Relaxed structures from a DFT study of the etch step (*NH)2(*O)Si(OH) + H2O(g) → (*NH)(*O)Si(OH)2 + *NH2 (H2O breaking the Si-N back bond) on amorphous Si2N2O with 1.7 NH2, 3.4 OH and 3.4 NH per nm²

They can include metastable forms, forms that only their symmetry keeps from distorting, and reference structures, such as a clean host or a free molecule. Many lattices were held, and may come from another functional. Learned potentials proposed many of the starting structures, and made any amorphous part.

A slab (26 H, 38 N, 19 O and 35 Si atoms), relaxed in r2SCAN+rVV10 with the first 43 atoms held:
118
Lattice="10.922 0 0 0.0679 10.7905 0 0 0 27.5" pbc="T T F"
H 0.708 9.594 6
H 10.115 7.177 6.79
N 0.896 10.101 6.853
H 7.609 5.787 6.981
H 4.85 7.588 7.139
H 3.106 3.447 7.18
H 0.412 4.178 7.151
H 6.426 8.573 7.28
H 3.903 5.499 7.486
H 7.761 3.693 7.649
O 9.733 1.228 7.785
H 4.053 0.94 7.923
N 7.094 8.241 7.956
Si 10.594 10.637 7.956
N 2.712 3.195 8.079
Si 4.576 6.609 8.206
Si 7.427 6.565 8.23
Si 10.137 7.73 8.165
N 9.49 9.339 8.226
N 7.232 0.273 8.261
Si 1.631 9.395 8.302
H 3.095 9.39 8.338
N 7.762 3.069 8.437
Si 1.142 3.917 8.402
H 6.286 0.528 8.525
Si 8.35 1.501 8.583
N 0.922 7.84 8.628
Si 3.59 1.934 8.909
Si 7.85 9.495 8.861
N 6.018 6.035 9.082
N 8.939 6.819 9.06
N 0.775 10.541 9.269
N 3.588 7.161 9.469
O 0.424 2.97 9.571
N 1.164 5.246 9.554
Si 1.85 6.815 9.665
O 4.874 2.335 9.835
O 2.588 1.441 10.069
Si 8.107 3.356 10.133
N 8.503 1.684 10.305
N 9.365 4.446 10.44
Si 9.002 6.091 10.548
Si 0.161 4.258 10.594
Si 1.458 0.44 10.606
N 7.65 9.657 10.611
Si 6.164 5.466 10.731
N 6.687 3.828 10.953
Si 3.834 7.175 11.188
Si 7.764 0.536 11.251
Si 5.57 2.563 11.286
O 10.338 6.604 11.291
N 2.102 7.253 11.347
O 2.452 10.035 11.268
N 7.525 6.307 11.393
O 4.795 5.888 11.499
N 0.427 1.041 11.88
N 6.265 1.107 11.963
O 4.393 8.373 12.138
Si 1.805 8.78 12.062
N 0.134 9.107 12.061
O 4.59 3.358 12.286
N 0.413 4.02 12.327
Si 7.955 9.214 12.326
Si 10.421 7.643 12.548
N 8.796 10.731 12.531
Si 10.462 10.61 12.669
Si 0.824 2.415 12.863
Si 8 6.421 13.039
N 8.824 7.92 12.969
N 2.442 2.232 13.322
N 6.632 9.344 13.426
Si 5.921 0.187 13.452
Si 3.676 3.371 13.588
Si 10.737 5.082 13.711
N 0.357 6.747 13.705
N 2.309 8.679 13.711
Si 3.985 8.98 13.655
N 4.305 10.69 13.743
N 8.977 5.165 13.778
O 3.19 4.829 14.081
O 10.904 2.145 14.268
N 6.866 6.47 14.292
O 10.72 10.464 14.295
Si 3.236 1.127 14.407
O 6.6 1.028 14.689
Si 6.443 8.115 14.717
O 6.709 3.751 14.816
Si 1.375 7.679 14.773
N 4.35 2.425 14.878
Si 7.676 5.058 14.989
N 4.769 8.22 14.95
Si 0.328 0.861 15.227
N 0.618 4.57 15.157
Si 6.003 2.385 15.361
H 0.405 3.619 15.43
Si 2.274 5.02 15.443
H 4.237 7.487 15.416
N 2.012 0.669 15.512
H 10.762 9.077 15.516
N 2.343 6.681 15.784
O 0.509 8.49 15.894
O 7.349 8.571 16.003
H 2.281 10.726 16.186
H 3.357 3.366 16.392
N 8.091 5.167 16.62
H 7.671 7.851 16.557
H 9.544 0.839 16.651
O 10.5 0.951 16.657
O 2.835 4.135 16.685
H 2.101 6.876 16.755
H 0.086 5.337 16.854
N 6.306 2.265 17.038
H 8.946 5.595 16.967
H 7.847 4.373 17.198
H 6.276 1.339 17.444
H 5.871 2.927 17.667
O 10.824 5.722 17.736
H 0.122 5.014 18.351

A slab (26 H, 38 N, 19 O and 35 Si atoms), relaxed in r2SCAN+rVV10 with the first 43 atoms held:
118
Lattice="10.922 0 0 0.0679 10.7905 0 0 0 27.5" pbc="T T F"
H 0.708 9.594 6
H 10.115 7.177 6.79
N 0.896 10.101 6.853
H 7.609 5.787 6.981
H 4.85 7.588 7.139
H 3.106 3.447 7.18
H 0.412 4.178 7.151
H 6.426 8.573 7.28
H 3.903 5.499 7.486
H 7.761 3.693 7.649
O 9.733 1.228 7.785
H 4.053 0.94 7.923
N 7.094 8.241 7.956
Si 10.594 10.637 7.956
N 2.712 3.195 8.079
Si 4.576 6.609 8.206
Si 7.427 6.565 8.23
Si 10.137 7.73 8.165
N 9.49 9.339 8.226
N 7.232 0.273 8.261
Si 1.631 9.395 8.302
H 3.095 9.39 8.338
N 7.762 3.069 8.437
Si 1.142 3.917 8.402
H 6.286 0.528 8.525
Si 8.35 1.501 8.583
N 0.922 7.84 8.628
Si 3.59 1.934 8.909
Si 7.85 9.495 8.861
N 6.018 6.035 9.082
N 8.939 6.819 9.06
N 0.775 10.541 9.269
N 3.588 7.161 9.469
O 0.424 2.97 9.571
N 1.164 5.246 9.554
Si 1.85 6.815 9.665
O 4.874 2.335 9.835
O 2.588 1.441 10.069
Si 8.107 3.356 10.133
N 8.503 1.684 10.305
N 9.365 4.446 10.44
Si 9.002 6.091 10.548
Si 0.161 4.258 10.594
Si 1.464 0.434 10.601
N 7.647 9.661 10.61
Si 6.164 5.468 10.73
N 6.682 3.831 10.958
Si 3.839 7.175 11.182
Si 7.753 0.546 11.255
Si 5.533 2.593 11.314
O 10.346 6.585 11.297
N 2.106 7.251 11.344
O 2.461 10.033 11.259
N 7.524 6.316 11.388
O 4.799 5.893 11.499
N 0.424 1.028 11.869
N 6.26 1.126 11.976
O 4.412 8.379 12.111
Si 1.818 8.779 12.056
N 0.145 9.099 12.058
O 4.557 3.417 12.313
N 0.44 3.991 12.326
Si 7.969 9.211 12.315
Si 10.441 7.635 12.549
N 8.8 10.731 12.525
Si 10.464 10.6 12.663
Si 0.865 2.376 12.849
Si 8.013 6.426 13.026
N 8.844 7.918 12.961
N 2.478 2.181 13.28
N 6.655 9.326 13.419
Si 5.947 0.175 13.455
Si 3.623 3.409 13.638
Si 10.756 5.079 13.627
Si 4.009 8.958 13.639
N 9.003 5.158 13.72
N 0.385 6.717 13.689
N 2.333 8.666 13.693
N 4.342 10.657 13.739
O 0.047 2.127 14.28
O 2.973 4.715 14.293
N 6.911 6.458 14.309
O 10.734 10.458 14.287
Si 3.282 1.105 14.373
O 6.653 0.992 14.695
Si 6.454 8.105 14.709
N 4.412 2.389 14.817
O 6.789 3.719 14.806
Si 1.445 7.619 14.75
N 4.782 8.171 14.922
Si 7.73 5.036 14.958
Si 0.386 0.823 15.229
N 0.491 4.522 15.198
Si 6.049 2.361 15.339
H 0.371 3.505 15.256
H 4.237 7.416 15.349
H 10.807 9.035 15.429
N 2.066 0.634 15.487
N 2.431 6.694 15.786
O 0.522 8.432 15.837
Si 2.216 4.982 15.942
H 10.821 4.886 15.951
O 7.35 8.601 15.99
H 3.714 3.312 16.129
H 2.359 10.725 16.188
N 8.258 5.114 16.561
H 9.612 0.766 16.662
O 10.562 0.918 16.66
O 3.195 3.902 16.711
H 2.237 7.063 16.717
H 7.495 7.94 16.674
H 8.944 5.763 16.917
N 6.319 2.278 17.025
H 8.082 4.341 17.188
H 6.279 1.355 17.438
O 1.306 5.181 17.423
H 5.803 2.926 17.609
H 1.587 4.541 18.082

A slab (26 H, 38 N, 19 O and 35 Si atoms), relaxed in r2SCAN+rVV10 with the first 43 atoms held:
118
Lattice="10.922 0 0 0.0679 10.7905 0 0 0 27.5" pbc="T T F"
H 0.708 9.594 6
H 10.115 7.177 6.79
N 0.896 10.101 6.853
H 7.609 5.787 6.981
H 4.85 7.588 7.139
H 3.106 3.447 7.18
H 0.412 4.178 7.151
H 6.426 8.573 7.28
H 3.903 5.499 7.486
H 7.761 3.693 7.649
O 9.733 1.228 7.785
H 4.053 0.94 7.923
N 7.094 8.241 7.956
Si 10.594 10.637 7.956
N 2.712 3.195 8.079
Si 4.576 6.609 8.206
Si 7.427 6.565 8.23
Si 10.137 7.73 8.165
N 9.49 9.339 8.226
N 7.232 0.273 8.261
Si 1.631 9.395 8.302
H 3.095 9.39 8.338
N 7.762 3.069 8.437
Si 1.142 3.917 8.402
H 6.286 0.528 8.525
Si 8.35 1.501 8.583
N 0.922 7.84 8.628
Si 3.59 1.934 8.909
Si 7.85 9.495 8.861
N 6.018 6.035 9.082
N 8.939 6.819 9.06
N 0.775 10.541 9.269
N 3.588 7.161 9.469
O 0.424 2.97 9.571
N 1.164 5.246 9.554
Si 1.85 6.815 9.665
O 4.874 2.335 9.835
O 2.588 1.441 10.069
Si 8.107 3.356 10.133
N 8.503 1.684 10.305
N 9.365 4.446 10.44
Si 9.002 6.091 10.548
Si 0.161 4.258 10.594
Si 1.458 0.441 10.605
N 7.657 9.655 10.612
Si 6.167 5.468 10.734
N 6.688 3.829 10.954
Si 3.836 7.173 11.184
Si 7.766 0.535 11.253
Si 5.569 2.565 11.288
O 10.34 6.612 11.281
N 2.104 7.254 11.346
O 2.455 10.037 11.265
N 7.526 6.311 11.403
O 4.797 5.887 11.501
N 0.431 1.04 11.881
N 6.265 1.104 11.96
O 4.397 8.377 12.124
Si 1.813 8.781 12.058
N 0.143 9.108 12.082
O 4.589 3.358 12.291
N 0.421 4.02 12.318
Si 7.957 9.207 12.326
Si 10.43 7.636 12.547
N 8.8 10.727 12.535
Si 10.465 10.614 12.672
Si 0.829 2.421 12.858
N 8.837 7.92 12.979
Si 8.011 6.421 13.052
N 2.444 2.224 13.322
Si 5.924 0.174 13.445
N 6.629 9.33 13.417
Si 3.675 3.367 13.595
Si 4.001 8.971 13.647
Si 10.736 5.062 13.714
N 0.372 6.728 13.694
N 2.323 8.671 13.705
N 4.307 10.682 13.746
N 8.983 5.151 13.761
O 3.174 4.815 14.102
O 10.884 2.157 14.247
N 6.911 6.483 14.339
O 10.726 10.483 14.312
Si 3.243 1.124 14.406
O 6.605 1.009 14.683
Si 1.407 7.645 14.742
O 6.733 3.727 14.755
Si 6.452 8.124 14.755
N 4.36 2.417 14.877
N 4.771 8.203 14.941
Si 7.689 5.034 14.99
N 0.614 4.555 15.144
Si 0.33 0.909 15.226
Si 6.022 2.381 15.336
H 10.959 9.232 15.323
H 4.253 7.447 15.383
N 2.009 0.687 15.516
Si 2.245 4.988 15.465
H 0.276 3.732 15.617
N 2.344 6.66 15.779
O 0.516 8.527 15.817
O 7.221 8.629 16.085
H 2.277 10.769 16.215
H 3.36 3.367 16.429
H 8.03 8.198 16.429
H 9.53 0.955 16.623
N 8.111 5.043 16.614
O 10.493 0.986 16.655
O 2.825 4.128 16.714
H 2.263 6.922 16.754
H 10.24 7.891 16.806
N 6.368 2.278 17.007
H 8.717 5.75 17.013
H 8.097 4.174 17.127
O 9.44 7.592 17.304
H 6.248 1.374 17.442
H 6.031 3.007 17.621
H 9.467 8.055 18.146

A slab (26 H, 38 N, 19 O and 35 Si atoms), relaxed in r2SCAN+rVV10 with the first 43 atoms held:
118
Lattice="10.922 0 0 0.0679 10.7905 0 0 0 27.5" pbc="T T F"
H 0.708 9.594 6
H 10.115 7.177 6.79
N 0.896 10.101 6.853
H 7.609 5.787 6.981
H 4.85 7.588 7.139
H 3.106 3.447 7.18
H 0.412 4.178 7.151
H 6.426 8.573 7.28
H 3.903 5.499 7.486
H 7.761 3.693 7.649
O 9.733 1.228 7.785
H 4.053 0.94 7.923
N 7.094 8.241 7.956
Si 10.594 10.637 7.956
N 2.712 3.195 8.079
Si 4.576 6.609 8.206
Si 7.427 6.565 8.23
Si 10.137 7.73 8.165
N 9.49 9.339 8.226
N 7.232 0.273 8.261
Si 1.631 9.395 8.302
H 3.095 9.39 8.338
N 7.762 3.069 8.437
Si 1.142 3.917 8.402
H 6.286 0.528 8.525
Si 8.35 1.501 8.583
N 0.922 7.84 8.628
Si 3.59 1.934 8.909
Si 7.85 9.495 8.861
N 6.018 6.035 9.082
N 8.939 6.819 9.06
N 0.775 10.541 9.269
N 3.588 7.161 9.469
O 0.424 2.97 9.571
N 1.164 5.246 9.554
Si 1.85 6.815 9.665
O 4.874 2.335 9.835
O 2.588 1.441 10.069
Si 8.107 3.356 10.133
N 8.503 1.684 10.305
N 9.365 4.446 10.44
Si 9.002 6.091 10.548
Si 0.161 4.258 10.594
Si 1.457 0.44 10.607
N 7.657 9.66 10.61
Si 6.167 5.469 10.733
N 6.688 3.829 10.953
Si 3.833 7.171 11.185
Si 7.77 0.538 11.258
Si 5.567 2.57 11.287
O 10.339 6.615 11.283
N 2.102 7.255 11.346
O 2.451 10.034 11.267
N 7.526 6.309 11.405
O 4.797 5.889 11.501
N 0.431 1.039 11.885
N 6.268 1.112 11.971
O 4.393 8.372 12.128
Si 1.807 8.78 12.063
N 0.138 9.11 12.088
O 4.586 3.365 12.283
N 0.426 4.023 12.315
Si 7.964 9.203 12.312
N 8.798 10.725 12.539
Si 10.43 7.636 12.553
Si 10.466 10.616 12.687
Si 0.83 2.423 12.859
N 8.833 7.916 12.976
Si 8.02 6.409 13.053
N 2.447 2.227 13.319
Si 5.912 0.168 13.436
N 6.623 9.324 13.39
Si 3.679 3.368 13.593
Si 3.987 8.967 13.647
Si 10.748 5.063 13.716
N 0.373 6.731 13.698
N 2.316 8.669 13.71
N 4.301 10.674 13.739
N 8.993 5.144 13.755
O 3.191 4.816 14.105
O 10.885 2.16 14.244
N 6.917 6.466 14.345
O 10.713 10.489 14.326
Si 3.242 1.122 14.398
O 6.589 0.954 14.722
O 6.775 3.691 14.744
Si 6.445 8.102 14.692
Si 1.396 7.651 14.761
N 4.377 2.404 14.857
N 4.776 8.195 14.935
Si 7.715 5.013 14.997
N 0.634 4.551 15.137
Si 0.333 0.915 15.23
Si 6.031 2.368 15.338
H 4.25 7.446 15.384
H 10.908 9.19 15.402
N 2.014 0.68 15.506
Si 2.259 4.996 15.469
H 0.282 3.753 15.641
N 2.358 6.667 15.781
O 0.523 8.511 15.854
O 7.349 8.616 15.974
H 7.358 9.578 16.051
H 2.274 10.756 16.202
H 3.366 3.369 16.454
N 8.144 5.034 16.612
O 10.53 1.031 16.67
H 9.57 1.102 16.687
O 2.838 4.139 16.72
H 2.243 6.915 16.759
N 6.365 2.31 17.012
H 8.728 5.777 17.012
H 10.202 7.727 17.028
H 8.174 4.171 17.133
H 8.684 7.878 17.083
H 6.086 1.49 17.533
O 9.421 7.419 17.518
H 6.173 3.139 17.559

A slab (26 H, 38 N, 19 O and 35 Si atoms), relaxed in r2SCAN+rVV10 with the first 43 atoms held:
118
Lattice="10.922 0 0 0.0679 10.7905 0 0 0 27.5" pbc="T T F"
H 0.708 9.594 6
H 10.115 7.177 6.79
N 0.896 10.101 6.853
H 7.609 5.787 6.981
H 4.85 7.588 7.139
H 3.106 3.447 7.18
H 0.412 4.178 7.151
H 6.426 8.573 7.28
H 3.903 5.499 7.486
H 7.761 3.693 7.649
O 9.733 1.228 7.785
H 4.053 0.94 7.923
N 7.094 8.241 7.956
Si 10.594 10.637 7.956
N 2.712 3.195 8.079
Si 4.576 6.609 8.206
Si 7.427 6.565 8.23
Si 10.137 7.73 8.165
N 9.49 9.339 8.226
N 7.232 0.273 8.261
Si 1.631 9.395 8.302
H 3.095 9.39 8.338
N 7.762 3.069 8.437
Si 1.142 3.917 8.402
H 6.286 0.528 8.525
Si 8.35 1.501 8.583
N 0.922 7.84 8.628
Si 3.59 1.934 8.909
Si 7.85 9.495 8.861
N 6.018 6.035 9.082
N 8.939 6.819 9.06
N 0.775 10.541 9.269
N 3.588 7.161 9.469
O 0.424 2.97 9.571
N 1.164 5.246 9.554
Si 1.85 6.815 9.665
O 4.874 2.335 9.835
O 2.588 1.441 10.069
Si 8.107 3.356 10.133
N 8.503 1.684 10.305
N 9.365 4.446 10.44
Si 9.002 6.091 10.548
Si 0.161 4.258 10.594
Si 1.457 0.441 10.607
N 7.65 9.658 10.615
Si 6.162 5.465 10.728
N 6.687 3.828 10.954
Si 3.834 7.178 11.188
Si 7.764 0.537 11.256
Si 5.569 2.564 11.29
O 10.336 6.606 11.292
N 2.102 7.255 11.348
O 2.449 10.035 11.269
N 7.523 6.31 11.38
O 4.795 5.89 11.497
N 0.43 1.042 11.884
N 6.265 1.108 11.97
O 4.39 8.377 12.142
Si 1.8 8.78 12.062
N 0.13 9.107 12.068
O 4.595 3.363 12.294
N 0.415 4.021 12.324
Si 7.951 9.215 12.333
N 8.796 10.732 12.538
Si 10.415 7.642 12.551
Si 10.463 10.613 12.676
Si 0.827 2.419 12.865
Si 7.991 6.414 13.023
N 8.817 7.915 12.973
N 2.445 2.238 13.328
N 6.633 9.342 13.441
Si 5.922 0.189 13.465
Si 3.678 3.38 13.595
Si 10.734 5.077 13.708
N 0.357 6.745 13.703
N 2.303 8.684 13.714
Si 3.98 8.987 13.658
N 8.976 5.162 13.759
N 4.304 10.695 13.753
O 3.169 4.835 14.08
O 10.898 2.149 14.264
N 6.834 6.445 14.251
O 10.727 10.467 14.303
Si 3.242 1.138 14.415
O 6.589 1.03 14.704
Si 6.43 8.083 14.715
Si 1.367 7.683 14.769
N 4.357 2.44 14.888
O 6.759 3.748 14.874
Si 7.69 5.077 14.984
N 4.76 8.223 14.955
Si 0.328 0.875 15.229
N 0.604 4.571 15.157
Si 6.015 2.392 15.396
Si 2.241 5.028 15.437
H 4.23 7.467 15.388
N 2.013 0.686 15.52
H 0.348 3.66 15.511
H 10.78 9.101 15.521
N 2.342 6.688 15.783
O 0.498 8.481 15.9
O 7.297 8.42 16.062
H 2.283 10.758 16.209
H 7.866 7.689 16.348
H 3.335 3.37 16.388
N 8.339 5.395 16.524
H 9.346 5.354 16.615
H 9.543 0.905 16.66
O 10.505 0.964 16.66
O 2.884 4.186 16.687
H 2.135 6.909 16.752
N 6.308 2.267 17.062
H 4.539 5.083 17.151
H 7.868 5.032 17.341
O 5.476 5.332 17.251
H 6.123 1.4 17.544
H 5.471 6.263 17.5
H 6.13 3.069 17.652

A slab (26 H, 38 N, 19 O and 35 Si atoms), relaxed in r2SCAN+rVV10 with the first 43 atoms held:
118
Lattice="10.922 0 0 0.0679 10.7905 0 0 0 27.5" pbc="T T F"
H 0.708 9.594 6
H 10.115 7.177 6.79
N 0.896 10.101 6.853
H 7.609 5.787 6.981
H 4.85 7.588 7.139
H 3.106 3.447 7.18
H 0.412 4.178 7.151
H 6.426 8.573 7.28
H 3.903 5.499 7.486
H 7.761 3.693 7.649
O 9.733 1.228 7.785
H 4.053 0.94 7.923
N 7.094 8.241 7.956
Si 10.594 10.637 7.956
N 2.712 3.195 8.079
Si 4.576 6.609 8.206
Si 7.427 6.565 8.23
Si 10.137 7.73 8.165
N 9.49 9.339 8.226
N 7.232 0.273 8.261
Si 1.631 9.395 8.302
H 3.095 9.39 8.338
N 7.762 3.069 8.437
Si 1.142 3.917 8.402
H 6.286 0.528 8.525
Si 8.35 1.501 8.583
N 0.922 7.84 8.628
Si 3.59 1.934 8.909
Si 7.85 9.495 8.861
N 6.018 6.035 9.082
N 8.939 6.819 9.06
N 0.775 10.541 9.269
N 3.588 7.161 9.469
O 0.424 2.97 9.571
N 1.164 5.246 9.554
Si 1.85 6.815 9.665
O 4.874 2.335 9.835
O 2.588 1.441 10.069
Si 8.107 3.356 10.133
N 8.503 1.684 10.305
N 9.365 4.446 10.44
Si 9.002 6.091 10.548
Si 0.161 4.258 10.594
Si 1.459 0.438 10.608
N 7.651 9.655 10.613
Si 6.162 5.466 10.729
N 6.687 3.828 10.954
Si 3.835 7.178 11.189
Si 7.765 0.535 11.252
Si 5.568 2.564 11.289
O 10.339 6.608 11.285
N 2.104 7.256 11.348
O 2.453 10.035 11.271
N 7.522 6.309 11.389
O 4.794 5.888 11.498
N 0.435 1.041 11.885
N 6.264 1.104 11.962
O 4.393 8.375 12.143
Si 1.807 8.78 12.068
N 0.136 9.109 12.07
O 4.605 3.358 12.309
N 0.422 4.018 12.317
Si 7.958 9.214 12.329
Si 10.423 7.642 12.546
N 8.799 10.731 12.532
Si 10.466 10.614 12.675
Si 0.833 2.417 12.867
Si 7.998 6.416 13.033
N 8.825 7.915 12.969
N 2.451 2.235 13.333
N 6.638 9.343 13.434
Si 5.925 0.188 13.455
Si 3.683 3.375 13.608
Si 10.744 5.073 13.696
N 8.982 5.15 13.745
N 0.363 6.74 13.693
N 2.31 8.675 13.72
Si 3.987 8.978 13.663
N 4.311 10.69 13.759
O 3.19 4.828 14.111
O 10.9 2.145 14.261
N 6.884 6.459 14.306
O 10.72 10.467 14.304
Si 3.243 1.13 14.419
O 6.61 1.045 14.68
Si 6.45 8.106 14.725
Si 1.368 7.67 14.775
N 4.357 2.431 14.902
O 6.731 3.773 14.94
Si 7.734 5.061 14.996
N 4.776 8.213 14.953
N 0.608 4.563 15.13
Si 0.328 0.874 15.228
Si 6.011 2.379 15.396
Si 2.232 5.021 15.449
H 4.243 7.485 15.426
N 2.012 0.67 15.517
H 0.31 3.694 15.546
H 10.776 9.1 15.481
N 2.333 6.68 15.798
O 0.478 8.478 15.883
O 7.337 8.536 16.032
H 2.274 10.719 16.183
H 3.319 3.361 16.413
H 7.798 7.807 16.466
N 8.345 5.251 16.567
H 9.545 0.88 16.654
O 10.504 0.962 16.66
O 2.784 4.124 16.705
H 9.318 5.512 16.689
H 2.077 6.868 16.766
N 6.309 2.182 17.065
H 8.081 4.574 17.271
H 6.232 1.249 17.445
H 5.95 2.858 17.725
H 1.381 4.55 18.042
O 0.663 5.153 18.292
H 0.651 5.146 19.253

A slab (26 H, 38 N, 19 O and 35 Si atoms), relaxed in r2SCAN+rVV10 with the first 43 atoms held:
118
Lattice="10.922 0 0 0.0679 10.7905 0 0 0 27.5" pbc="T T F"
H 0.708 9.594 6
H 10.115 7.177 6.79
N 0.896 10.101 6.853
H 7.609 5.787 6.981
H 4.85 7.588 7.139
H 3.106 3.447 7.18
H 0.412 4.178 7.151
H 6.426 8.573 7.28
H 3.903 5.499 7.486
H 7.761 3.693 7.649
O 9.733 1.228 7.785
H 4.053 0.94 7.923
N 7.094 8.241 7.956
Si 10.594 10.637 7.956
N 2.712 3.195 8.079
Si 4.576 6.609 8.206
Si 7.427 6.565 8.23
Si 10.137 7.73 8.165
N 9.49 9.339 8.226
N 7.232 0.273 8.261
Si 1.631 9.395 8.302
H 3.095 9.39 8.338
N 7.762 3.069 8.437
Si 1.142 3.917 8.402
H 6.286 0.528 8.525
Si 8.35 1.501 8.583
N 0.922 7.84 8.628
Si 3.59 1.934 8.909
Si 7.85 9.495 8.861
N 6.018 6.035 9.082
N 8.939 6.819 9.06
N 0.775 10.541 9.269
N 3.588 7.161 9.469
O 0.424 2.97 9.571
N 1.164 5.246 9.554
Si 1.85 6.815 9.665
O 4.874 2.335 9.835
O 2.588 1.441 10.069
Si 8.107 3.356 10.133
N 8.503 1.684 10.305
N 9.365 4.446 10.44
Si 9.002 6.091 10.548
Si 0.161 4.258 10.594
Si 1.466 0.426 10.614
N 7.658 9.668 10.61
Si 6.157 5.461 10.715
N 6.691 3.832 10.951
Si 3.834 7.159 11.189
Si 7.776 0.544 11.263
Si 5.57 2.571 11.285
N 7.503 6.337 11.343
O 10.33 6.599 11.312
O 2.443 10.004 11.271
N 2.101 7.232 11.351
O 4.788 5.868 11.485
N 0.453 1.013 11.914
N 6.282 1.126 11.976
O 4.408 8.342 12.149
Si 1.805 8.749 12.08
N 0.139 9.077 12.13
O 4.578 3.37 12.259
Si 7.965 9.22 12.312
N 0.378 4.002 12.352
N 8.812 10.729 12.537
Si 10.414 7.608 12.598
Si 10.473 10.593 12.716
Si 0.837 2.408 12.878
Si 7.935 6.447 12.984
N 8.808 7.916 12.97
N 2.454 2.288 13.327
Si 5.914 0.186 13.441
N 6.629 9.346 13.393
Si 3.709 3.4 13.597
Si 10.618 5.032 13.701
N 8.876 5.178 13.675
N 0.338 6.667 13.746
N 2.333 8.601 13.72
Si 3.994 8.976 13.652
N 4.293 10.689 13.682
O 3.386 4.883 14.145
N 6.779 6.474 14.218
O 0.016 2.125 14.284
Si 3.257 1.142 14.365
O 10.689 10.451 14.359
O 6.598 0.96 14.733
Si 6.449 8.12 14.682
N 4.401 2.394 14.812
O 6.848 3.646 14.764
Si 1.439 7.549 14.776
Si 7.611 5.076 14.914
N 4.8 8.316 14.995
Si 0.369 0.851 15.237
Si 6.01 2.369 15.33
N 0.065 4.477 15.311
N 2.054 0.589 15.448
H 4.29 7.631 15.543
H 10.865 9.004 15.506
H 10.419 3.679 15.571
Si 3.237 5.145 15.774
N 2.439 6.65 15.839
H 10.713 5.237 15.932
O 0.585 8.393 15.899
O 7.462 8.43 15.937
H 2.312 10.503 15.928
H 1.496 3.989 16.115
H 7.631 9.365 16.098
O 2.41 3.966 16.518
O 4.688 5.273 16.507
N 8.109 5.269 16.528
O 10.515 0.962 16.662
H 8.277 6.229 16.81
H 2.22 6.931 16.79
H 5.042 4.452 16.891
N 6.065 2.51 17.045
H 7.539 4.809 17.225
H 0.147 1.178 17.416
H 6.964 2.391 17.498
H 5.37 1.975 17.553

A slab (26 H, 38 N, 19 O and 35 Si atoms), relaxed in r2SCAN+rVV10 with the first 43 atoms held:
118
Lattice="10.922 0 0 0.0679 10.7905 0 0 0 27.5" pbc="T T F"
H 0.708 9.594 6
H 10.115 7.177 6.79
N 0.896 10.101 6.853
H 7.609 5.787 6.981
H 4.85 7.588 7.139
H 3.106 3.447 7.18
H 0.412 4.178 7.151
H 6.426 8.573 7.28
H 3.903 5.499 7.486
H 7.761 3.693 7.649
O 9.733 1.228 7.785
H 4.053 0.94 7.923
N 7.094 8.241 7.956
Si 10.594 10.637 7.956
N 2.712 3.195 8.079
Si 4.576 6.609 8.206
Si 7.427 6.565 8.23
Si 10.137 7.73 8.165
N 9.49 9.339 8.226
N 7.232 0.273 8.261
Si 1.631 9.395 8.302
H 3.095 9.39 8.338
N 7.762 3.069 8.437
Si 1.142 3.917 8.402
H 6.286 0.528 8.525
Si 8.35 1.501 8.583
N 0.922 7.84 8.628
Si 3.59 1.934 8.909
Si 7.85 9.495 8.861
N 6.018 6.035 9.082
N 8.939 6.819 9.06
N 0.775 10.541 9.269
N 3.588 7.161 9.469
O 0.424 2.97 9.571
N 1.164 5.246 9.554
Si 1.85 6.815 9.665
O 4.874 2.335 9.835
O 2.588 1.441 10.069
Si 8.107 3.356 10.133
N 8.503 1.684 10.305
N 9.365 4.446 10.44
Si 9.002 6.091 10.548
Si 0.161 4.258 10.594
Si 1.464 0.43 10.613
N 7.658 9.663 10.613
Si 6.155 5.459 10.715
N 6.689 3.829 10.952
Si 3.835 7.165 11.191
Si 7.777 0.54 11.259
Si 5.573 2.563 11.284
N 7.502 6.33 11.348
O 10.328 6.609 11.304
O 2.443 10.011 11.277
N 2.104 7.239 11.351
O 4.788 5.871 11.489
N 0.45 1.025 11.903
N 6.277 1.113 11.964
Si 1.802 8.754 12.081
N 0.134 9.083 12.112
O 4.411 8.347 12.157
O 4.587 3.352 12.274
N 0.393 4.011 12.341
Si 7.964 9.22 12.32
N 8.813 10.729 12.536
Si 10.406 7.618 12.588
Si 10.477 10.6 12.701
Si 0.831 2.417 12.875
Si 7.935 6.428 12.989
N 8.798 7.909 12.977
N 2.448 2.28 13.339
Si 5.915 0.194 13.444
N 6.636 9.353 13.413
Si 3.7 3.393 13.597
Si 10.661 5.046 13.72
N 8.907 5.161 13.658
N 0.338 6.698 13.734
N 2.332 8.618 13.726
Si 3.994 8.99 13.656
N 4.29 10.707 13.702
O 3.341 4.887 14.104
O 10.917 2.133 14.274
N 6.796 6.456 14.251
O 10.728 10.452 14.331
Si 3.25 1.151 14.397
O 6.596 1.006 14.699
Si 6.484 8.143 14.714
O 6.774 3.725 14.809
Si 1.407 7.588 14.777
N 4.38 2.429 14.864
Si 7.707 5.054 14.926
N 4.822 8.323 14.984
Si 0.349 0.863 15.242
N 0.131 4.558 15.301
Si 6.027 2.381 15.366
H 5.413 5.867 15.404
N 2.037 0.664 15.503
H 10.839 9.035 15.527
H 0.218 3.602 15.59
Si 3.349 5.265 15.707
H 4.306 7.78 15.663
H 0.767 5.151 15.812
N 2.358 6.638 15.848
O 0.56 8.42 15.907
O 7.423 8.459 16.007
H 2.312 10.69 16.139
O 4.895 5.524 16.159
H 7.898 7.682 16.344
N 8.302 5.391 16.482
H 3.17 3.273 16.629
H 9.304 5.215 16.551
H 9.586 0.893 16.695
O 10.547 0.959 16.683
O 2.741 4.135 16.708
H 2.157 6.915 16.804
N 6.327 2.267 17.037
H 7.816 5.006 17.281
H 6.229 1.367 17.484
H 6.007 3.006 17.647
